Relaxed surfaces of La2PbO5 (Pnma)

Miller indices refer to the conventional cell with roughly a = 11.3 Å, b = 4.0 Å, c = 12.1 Å. A slab's termination, or an adsorbate's site, needn't be the most stable one. Unless it was free, the lattice is the bulk crystal's, which may come from another functional.

A (210) slab (32 La, 80 O and 16 Pb atoms), relaxed in r2SCAN:
128
Lattice="12.0115 0 0 0 13.8738 0 0 0 27.2411" pbc="T T F"
O 3.165 1.815 7.756
O 2.84 8.752 7.756
O 11.398 1.349 7.939
O 7.307 1.587 7.942
O 6.62 8.286 7.939
O 10.71 8.524 7.942
O 8.523 5.067 8.145
O 9.495 12.004 8.145
O 1.127 5.266 8.225
O 4.879 12.203 8.225
Pb 1.345 1.073 8.388
Pb 4.661 8.009 8.388
La 5.232 0.601 8.729
La 3.135 4.146 8.726
La 0.774 7.538 8.729
La 2.871 11.083 8.726
La 9.22 0.405 8.794
La 8.798 7.342 8.794
Pb 7.415 3.504 8.886
La 11.145 4.089 8.911
Pb 10.603 10.441 8.886
La 6.872 11.026 8.911
O 5.344 3.202 9.26
O 0.662 10.139 9.26
O 3.903 6.4 9.455
O 2.103 13.337 9.455
O 9.289 2.694 9.635
O 8.728 9.631 9.635
O 1.24 2.792 9.659
O 10.817 6.288 9.713
O 4.765 9.729 9.659
O 7.201 13.225 9.713
O 4.814 0.711 11.093
O 7.323 4.022 11.092
O 3.19 4.149 11.099
O 1.192 7.648 11.093
O 10.694 10.958 11.092
O 2.816 11.086 11.099
O 9.852 0.49 11.184
O 8.166 7.427 11.184
O 11.333 3.886 11.323
O 6.685 10.823 11.323
Pb 1.307 3.367 11.745
Pb 4.699 10.304 11.745
La 5.24 2.963 11.911
La 3.253 6.52 11.873
La 0.766 9.899 11.911
La 2.752 13.457 11.873
La 9.239 2.752 12.054
La 11.175 6.358 12.07
La 8.778 9.689 12.054
La 6.842 13.294 12.07
Pb 7.362 5.869 12.246
Pb 10.656 12.806 12.246
O 5.349 5.445 12.584
O 0.657 12.382 12.584
O 2.002 1.774 12.811
O 1.289 5.226 12.848
O 4.004 8.711 12.811
O 4.717 12.163 12.848
O 7.194 1.682 12.9
O 9.216 5.091 12.904
O 10.823 8.619 12.9
O 8.801 12.027 12.904
O 4.817 2.992 14.341
O 3.211 6.521 14.337
O 1.188 9.929 14.341
O 2.795 13.458 14.337
O 10.009 2.9 14.43
O 7.294 6.385 14.393
O 8.008 9.837 14.43
O 10.723 13.322 14.393
O 11.355 6.166 14.658
O 6.662 13.103 14.658
Pb 1.356 5.742 14.995
Pb 4.65 12.679 14.995
La 2.773 1.923 15.187
La 5.169 5.254 15.171
La 3.233 8.86 15.187
La 0.836 12.191 15.171
La 6.772 1.712 15.33
La 11.246 8.649 15.33
La 9.259 5.092 15.368
La 8.758 12.028 15.368
Pb 10.704 1.308 15.496
Pb 7.313 8.245 15.496
O 0.679 0.789 15.918
O 5.327 7.726 15.918
O 8.822 0.526 16.142
O 4.689 0.653 16.149
O 7.198 3.964 16.148
O 2.16 4.185 16.057
O 9.195 7.463 16.142
O 1.317 7.59 16.149
O 10.82 10.901 16.148
O 3.846 11.121 16.057
O 4.811 5.324 17.528
O 1.195 12.261 17.528
O 10.771 1.882 17.582
O 2.722 1.981 17.606
O 7.246 8.819 17.582
O 3.284 8.918 17.606
O 9.908 5.211 17.786
O 8.109 12.148 17.786
O 6.668 1.472 17.981
O 11.35 8.409 17.981
La 0.867 0.585 18.33
La 5.139 7.522 18.33
Pb 4.597 1.17 18.355
La 2.792 4.269 18.447
Pb 1.409 8.107 18.355
La 3.214 11.206 18.447
La 8.876 0.529 18.515
La 6.78 4.073 18.512
La 9.141 7.466 18.515
La 11.238 11.01 18.512
Pb 10.667 3.602 18.853
Pb 7.351 10.539 18.853
O 7.133 6.346 19.016
O 10.885 13.282 19.016
O 2.517 6.544 19.096
O 3.489 13.481 19.096
O 4.704 3.088 19.299
O 0.614 3.325 19.302
O 1.302 10.025 19.299
O 5.392 10.262 19.302
O 8.846 2.86 19.485
O 9.171 9.797 19.485

A (110) slab (24 La, 60 O and 12 Pb atoms), relaxed in r2SCAN:
96
Lattice="11.9934 0 0 0 12.0115 0 0 0 27.0708" pbc="T T F"
O 7.602 1.103 8.086
O 9.461 5.403 8.123
O 7.668 8.586 8.068
La 8.825 3.054 8.38
Pb 9.322 7.405 8.472
La 8.911 11.152 8.539
O 4.157 2.834 8.638
O 10.459 9.124 8.669
O 10.319 1.23 8.76
O 4.681 6.561 8.848
O 4.388 10.772 8.864
Pb 5.103 4.59 9.138
La 5.632 0.836 9.344
La 5.741 8.841 9.327
O 6.88 3.67 9.696
O 7.064 10.843 9.896
O 1.069 4.794 10.096
La 2.252 2.786 10.311
Pb 2.882 10.746 10.35
O 0.879 10.58 10.398
La 2.479 6.657 10.458
O 9.567 3.233 10.58
O 9.605 7.168 10.614
O 3.488 0.775 10.665
O 3.651 8.737 10.715
O 9.81 11.289 10.735
Pb 10.547 1.278 10.864
O 3.864 4.637 10.883
La 11.152 9.225 11.095
La 11.018 5.158 11.166
O 6.301 1.168 11.648
O 0.259 2.12 11.639
O 0.471 7.208 11.639
O 6.371 8.129 11.587
La 7.564 3.202 12.081
La 7.752 11.205 12.182
Pb 8.153 7.325 12.264
O 8.665 5.328 12.504
O 9.155 1.299 12.584
O 2.844 2.804 12.625
O 9.124 9.159 12.6
O 3.133 10.759 12.57
O 3.287 6.626 12.729
La 4.334 0.864 13.048
Pb 3.832 4.636 13.102
La 4.512 8.779 13.096
O 11.508 4.828 13.443
O 11.704 9.749 13.521
O 5.61 3.743 13.55
O 5.807 10.833 13.628
La 0.808 2.773 13.975
La 0.986 6.869 14.023
Pb 1.489 10.642 13.969
O 2.034 0.62 14.342
O 2.476 8.81 14.445
O 8.191 3.153 14.47
O 2.188 4.753 14.5
O 8.16 7.305 14.487
O 8.649 11.333 14.567
Pb 9.161 1.32 14.806
La 9.562 5.199 14.889
La 9.75 9.208 14.99
O 4.85 1.202 15.432
O 11.013 7.174 15.423
O 5.061 8.126 15.432
O 10.943 2.123 15.484
La 6.296 11.164 15.905
La 6.162 3.219 15.976
Pb 6.767 7.284 16.206
O 1.457 10.643 16.188
O 7.504 5.283 16.336
O 1.67 2.731 16.356
O 1.833 6.781 16.406
O 7.709 1.162 16.457
O 7.747 9.239 16.49
La 2.841 0.651 16.613
O 4.442 4.574 16.673
Pb 2.439 4.74 16.721
La 3.069 8.792 16.759
O 4.252 10.8 16.974
O 10.25 4.837 17.175
O 10.434 9.676 17.375
La 11.574 2.835 17.744
La 11.682 6.841 17.727
Pb 0.218 10.596 17.933
O 0.639 0.556 18.223
O 0.933 4.767 18.207
O 6.995 7.236 18.311
O 6.855 3.118 18.402
O 1.164 8.84 18.433
La 8.403 5.146 18.532
Pb 7.992 1.399 18.598
La 8.489 9.06 18.691
O 7.853 11.409 18.948
O 9.646 2.58 19.003
O 9.713 7.109 18.985

A (101) slab (16 La, 40 O and 8 Pb atoms), relaxed in r2SCAN:
64
Lattice="4.0266 0 0 0 16.4895 0 0 0 31.9781" pbc="T T F"
Pb 1.007 10.849 8.052
O 3.02 12.123 8.544
O 3.02 7.889 8.92
O 1.007 15.549 8.966
La 3.02 14.318 9.083
O 1.007 2.938 9.259
O 3.02 6.503 9.41
Pb 1.007 0.999 9.944
O 1.007 10.338 10.091
La 3.02 4.159 10.252
La 1.007 7.624 10.389
O 3.02 1.382 10.518
O 1.007 5.199 11.107
O 3.02 13.703 11.184
La 3.02 11.048 11.36
O 3.02 8.7 11.614
O 1.007 0.125 11.92
O 3.02 3.539 12.632
La 1.007 14.243 12.611
O 1.007 11.812 12.698
La 3.02 1.155 13.027
O 1.007 7.33 13.019
La 1.007 4.83 13.433
Pb 3.02 7.919 13.573
O 3.02 15.251 13.786
O 1.007 1.532 14.438
O 3.02 6.027 14.515
O 3.02 9.752 14.539
O 1.007 13.709 15.009
La 1.007 11.104 15.088
Pb 3.02 14.214 15.629
O 1.007 4.339 15.9
O 3.02 12.15 16.079
Pb 1.007 2.275 16.349
La 3.02 5.385 16.89
O 3.02 2.781 16.969
O 1.007 6.738 17.439
O 1.007 10.463 17.463
O 3.02 14.958 17.54
O 1.007 1.239 18.192
Pb 1.007 8.571 18.406
La 3.02 11.659 18.545
O 3.02 9.16 18.959
La 1.007 15.335 18.951
O 3.02 4.677 19.28
O 1.007 12.95 19.346
La 3.02 2.247 19.367
O 3.02 16.365 20.058
O 1.007 7.789 20.364
La 1.007 5.441 20.618
O 1.007 2.786 20.794
O 3.02 11.29 20.871
O 1.007 15.107 21.46
La 3.02 8.866 21.589
La 1.007 12.331 21.726
O 3.02 6.151 21.887
Pb 3.02 15.491 22.034
O 1.007 9.987 22.569
O 3.02 13.551 22.719
La 1.007 2.171 22.895
O 3.02 0.94 23.012
O 1.007 8.601 23.058
O 1.007 4.366 23.434
Pb 3.02 5.64 23.926

A (010) slab (24 La, 60 O and 12 Pb atoms), relaxed in r2SCAN:
96
Lattice="11.2972 0 0 0 12.0115 0 0 0 27.7198" pbc="T T F"
O 9.433 11.446 7.405
Pb 9.448 1.42 7.839
O 8.216 3.109 7.763
O 8.503 7.295 7.827
O 11.074 2.695 7.953
La 10.063 9.121 7.955
La 9.799 5.176 8.07
O 11.263 7.116 8.077
O 2.288 0.616 9.631
Pb 7.588 7.394 9.728
O 2.895 8.822 9.723
O 8.631 1.144 9.829
La 1.209 2.805 9.823
O 2.689 4.687 9.784
O 8.109 5.308 9.796
La 1.429 6.798 9.848
O 8.715 9.297 9.794
O 0.086 9.822 9.848
La 6.949 3.065 9.862
O 11.083 4.842 9.941
Pb 1.991 10.648 9.879
O 5.968 8.577 10.071
La 7.061 11.093 10.134
O 5.79 1.077 10.172
Pb 3.637 4.627 11.703
O 11.234 2.116 11.84
O 2.663 2.73 11.848
O 8.312 3.156 11.801
O 5.539 3.828 11.789
O 3.146 6.674 11.805
O 0.106 7.188 11.831
O 8.445 7.315 11.778
La 4.372 8.763 11.809
La 4.205 0.847 11.878
Pb 9.354 1.305 11.887
La 9.769 5.203 11.879
La 10.053 9.235 11.855
O 2.79 10.761 11.87
O 8.676 11.329 11.912
O 5.735 10.824 12.005
O 2.882 4.687 13.809
O 11.173 4.799 13.828
O 8.141 5.344 13.81
La 1.479 6.788 13.77
Pb 7.588 7.35 13.811
O 2.493 0.661 13.91
O 5.524 1.207 13.891
O 8.531 1.319 13.911
La 1.232 2.761 13.868
La 6.881 3.245 13.852
O 5.659 8.04 13.863
O 2.921 8.807 13.859
O 8.57 9.211 13.86
O 0.01 9.977 13.857
Pb 1.94 10.668 13.909
La 7.128 11.229 13.949
O 0.086 7.193 15.715
La 4.12 0.803 15.841
Pb 3.705 4.701 15.833
La 9.854 5.158 15.842
O 3.028 6.688 15.808
O 8.438 7.256 15.85
O 11.188 2.178 15.931
O 2.663 2.849 15.919
O 8.312 3.276 15.872
O 5.585 3.89 15.88
La 4.404 8.783 15.865
La 10.02 9.254 15.911
O 2.796 10.703 15.942
O 5.754 10.83 15.889
O 8.795 11.344 15.915
Pb 9.286 1.379 16.017
O 0.142 4.929 17.548
La 1.412 6.924 17.586
O 0.32 9.441 17.649
O 5.434 1.164 17.779
Pb 7.639 7.369 17.841
O 2.46 0.697 17.923
O 8.337 1.319 17.936
La 1.3 2.94 17.858
La 6.858 3.2 17.897
O 2.982 4.861 17.89
O 5.734 8.195 17.871
O 3.066 8.721 17.925
La 7.078 11.22 17.871
O 8.543 9.195 17.996
Pb 1.939 10.623 17.992
O 7.936 5.389 18.089
La 4.15 0.83 19.65
O 5.614 10.901 19.643
O 5.426 3.311 19.767
La 4.414 8.896 19.765
Pb 3.799 4.586 19.881
O 2.855 10.722 19.892
O 2.567 2.896 19.957
O 3.785 6.571 20.315
